Relaxed crystal structures

YNiAl4 (Cmcm), relaxed in PBEsol:
{"group": "Cmcm", "cell": {"a": 4.029, "b": 15.309, "c": 6.56}, "sites": [["Y", "4c", 0, 0.3822, 0.25], ["Ni", "4c", 0, 0.7261, 0.25], ["Al", "4a", 0, 0, 0], ["Al", "4c", 0, 0.5762, 0.25], ["Al", "8f", 0, 0.1891, 0.0524]]}

Y11Pd4Al9 (Cmmm), relaxed in r2SCAN:
{"group": "Cmmm", "cell": {"a": 14.148, "b": 21.29, "c": 3.601}, "sites": [["Y", "2a", 0, 0, 0], ["Y", "4g", 0.3054, 0, 0], ["Y", "4i", 0, 0.1624, 0], ["Y", "4i", 0, 0.3708, 0], ["Y", "8p", 0.2371, 0.1733, 0], ["Pd", "8q", 0.1554, 0.3976, 0.5], ["Al", "2c", 0.5, 0, 0.5], ["Al", "8q", 0.1007, 0.2659, 0.5], ["Al", "8q", 0.1472, 0.0687, 0.5]]}

LaPtAl4 (Cmcm), relaxed in r2SCAN:
{"group": "Cmcm", "cell": {"a": 4.277, "b": 16.166, "c": 6.79}, "sites": [["La", "4c", 0, 0.3854, 0.25], ["Pt", "4c", 0, 0.7223, 0.25], ["Al", "4a", 0, 0, 0], ["Al", "4c", 0, 0.5728, 0.25], ["Al", "8f", 0, 0.1886, 0.0533]]}

LaPtAl4 (Pmma), relaxed in r2SCAN:
{"group": "Pmma", "cell": {"a": 7.865, "b": 4.15, "c": 7.135}, "sites": [["La", "2e", 0.25, 0, 0.3615], ["Pt", "2e", 0.25, 0, 0.8034], ["Al", "2a", 0, 0, 0], ["Al", "2f", 0.25, 0.5, 0.0387], ["Al", "4j", 0.0702, 0.5, 0.6858]]}

LaIrAl4 (Pmma), relaxed in r2SCAN:
{"group": "Pmma", "cell": {"a": 7.787, "b": 4.17, "c": 7.11}, "sites": [["La", "2e", 0.25, 0, 0.3782], ["Ir", "2e", 0.25, 0, 0.8078], ["Al", "2a", 0, 0, 0], ["Al", "2f", 0.25, 0.5, 0.042], ["Al", "4j", 0.0674, 0.5, 0.7039]]}

Ho11Ni4Al9 (Cmmm), relaxed in r2SCAN:
{"group": "Cmmm", "cell": {"a": 13.814, "b": 20.773, "c": 3.504}, "sites": [["Ho", "2a", 0, 0, 0], ["Ho", "4g", 0.3105, 0, 0], ["Ho", "4i", 0, 0.163, 0], ["Ho", "4i", 0, 0.3741, 0], ["Ho", "8p", 0.2424, 0.1712, 0], ["Ni", "8q", 0.1552, 0.3978, 0.5], ["Al", "2c", 0.5, 0, 0.5], ["Al", "8q", 0.1003, 0.2674, 0.5], ["Al", "8q", 0.1509, 0.0686, 0.5]]}

Mg2ZnAl3 (R-3m), relaxed in r2SCAN:
{"group": "R-3m", "cell": {"a": 5.417, "c": 12.649}, "sites": [["Mg", "6c", 0, 0, 0.3759], ["Zn", "3a", 0, 0, 0], ["Al", "9d", 0.5, 0, 0.5]]}

Mg2ZnAl3 (P63/mmc), relaxed in r2SCAN:
{"group": "P6_3/mmc", "cell": {"a": 5.434, "c": 8.342}, "sites": [["Mg", "4f", "1/3", "2/3", 0.0664], ["Zn", "2a", 0, 0, 0], ["Al", "6h", 0.8298, 0.6596, 0.25]]}

Y11Ni4Al9 (Cmmm), relaxed in r2SCAN:
{"group": "Cmmm", "cell": {"a": 13.929, "b": 20.941, "c": 3.552}, "sites": [["Y", "2a", 0, 0, 0], ["Y", "4g", 0.3105, 0, 0], ["Y", "4i", 0, 0.1638, 0], ["Y", "4i", 0, 0.3743, 0], ["Y", "8p", 0.2422, 0.1712, 0], ["Ni", "8q", 0.1555, 0.3977, 0.5], ["Al", "2c", 0.5, 0, 0.5], ["Al", "8q", 0.1001, 0.2682, 0.5], ["Al", "8q", 0.1516, 0.0683, 0.5]]}
